Relaxed structures: P63/mmc C(0001) on P4/mcc TaTe4(100)

17 cells of C(0001) on 2 of TaTe4(100), with [5-4-10] along [010]; the film is strained by +2.4% and −1.1% in the plane and +0.3% along its normal. The learned potential PET-MAD placed the film on the substrate, for up to three pairs of terminations. DFT then relaxed up to 6 Å on each side of the interface, with the rest of the substrate held and the rest of the film rigid, and the same atoms of each slab alone.

The strained slab of P63/mmc C(0001) alone (C136), relaxed in r2SCAN+rVV10:
136
Lattice="6.5517 0 0 0 13.7314 0 0 0 24" pbc="T T F"
C 0.508 0.494 6.956
C 1.919 0.769 6.958
C 4.747 1.3 6.956
C 6.157 1.579 6.959
C 2.434 2.109 6.956
C 3.846 2.381 6.958
C 0.124 2.919 6.955
C 1.534 3.193 6.956
C 4.36 3.722 6.956
C 5.771 3.997 6.956
C 2.049 4.534 6.955
C 3.461 4.807 6.957
C 6.286 5.338 6.955
C 1.144 5.616 6.956
C 3.978 6.147 6.957
C 5.388 6.421 6.957
C 1.661 6.957 6.957
C 3.074 7.229 6.956
C 5.904 7.761 6.956
C 0.763 8.041 6.956
C 3.587 8.571 6.955
C 4.999 8.844 6.955
C 1.279 9.38 6.956
C 2.688 9.653 6.957
C 5.517 10.185 6.956
C 0.376 10.462 6.957
C 3.205 10.993 6.958
C 4.617 11.265 6.958
C 0.891 11.803 6.956
C 2.302 12.079 6.957
C 5.132 12.606 6.956
C 6.542 12.885 6.957
C 2.82 13.42 6.954
C 4.231 13.69 6.957
C 4.165 -0.001 10.345
C 5.577 0.274 10.346
C 1.851 0.808 10.348
C 3.262 1.082 10.346
C 6.091 1.616 10.347
C 0.949 1.891 10.348
C 3.78 2.422 10.349
C 5.19 2.698 10.347
C 1.469 3.231 10.346
C 2.879 3.506 10.346
C 5.709 4.038 10.347
C 0.568 4.313 10.347
C 3.396 4.846 10.349
C 4.807 5.122 10.345
C 1.083 5.654 10.349
C 2.494 5.929 10.347
C 5.323 6.463 10.347
C 3.01 7.272 10.348
C 4.421 7.545 10.347
C 0.699 8.075 10.346
C 2.108 8.352 10.348
C 4.937 8.886 10.349
C 6.348 9.158 10.349
C 2.623 9.693 10.347
C 4.035 9.967 10.348
C 0.311 10.499 10.345
C 1.721 10.775 10.348
C 4.55 11.309 10.348
C 5.961 11.582 10.347
C 2.237 12.116 10.349
C 3.648 12.39 10.346
C 6.478 12.923 10.347
C 1.336 13.198 10.349
C 0.182 6.735 10.35
C 0.542 0.491 13.741
C 1.952 0.764 13.741
C 4.781 1.298 13.741
C 6.191 1.572 13.741
C 2.469 2.106 13.741
C 3.879 2.38 13.741
C 0.157 2.914 13.741
C 1.566 3.188 13.741
C 4.396 3.721 13.741
C 5.806 3.995 13.741
C 2.083 4.529 13.741
C 3.493 4.803 13.741
C 6.323 5.337 13.741
C 1.181 5.611 13.741
C 4.01 6.145 13.741
C 5.42 6.418 13.741
C 1.698 6.952 13.741
C 3.108 7.226 13.741
C 5.937 7.76 13.741
C 0.795 8.034 13.741
C 3.625 8.568 13.741
C 5.035 8.841 13.741
C 1.313 9.376 13.741
C 2.723 9.649 13.741
C 5.552 10.183 13.741
C 0.41 10.457 13.741
C 3.24 10.991 13.741
C 4.649 11.265 13.741
C 0.927 11.799 13.741
C 2.337 12.072 13.741
C 5.167 12.606 13.741
C 0.025 12.88 13.741
C 2.854 13.414 13.741
C 4.264 13.688 13.741
C 5.606 0.264 17.26
C 1.884 0.798 17.26
C 3.294 1.072 17.26
C 6.124 1.606 17.26
C 0.982 1.879 17.26
C 3.811 2.413 17.26
C 5.221 2.687 17.26
C 1.499 3.221 17.26
C 2.909 3.495 17.26
C 5.738 4.029 17.26
C 0.596 4.303 17.26
C 3.426 4.836 17.26
C 4.836 5.11 17.26
C 1.114 5.644 17.26
C 2.523 5.918 17.26
C 5.353 6.452 17.26
C 0.211 6.726 17.26
C 3.041 7.26 17.26
C 4.45 7.533 17.26
C 0.728 8.067 17.26
C 2.138 8.341 17.26
C 4.968 8.875 17.26
C 6.377 9.149 17.26
C 2.655 9.683 17.26
C 4.065 9.957 17.26
C 0.343 10.491 17.26
C 1.753 10.764 17.26
C 4.582 11.298 17.26
C 5.992 11.572 17.26
C 2.27 12.106 17.26
C 3.68 12.38 17.26
C 6.509 12.914 17.26
C 1.367 13.187 17.26
C 4.197 13.721 17.26
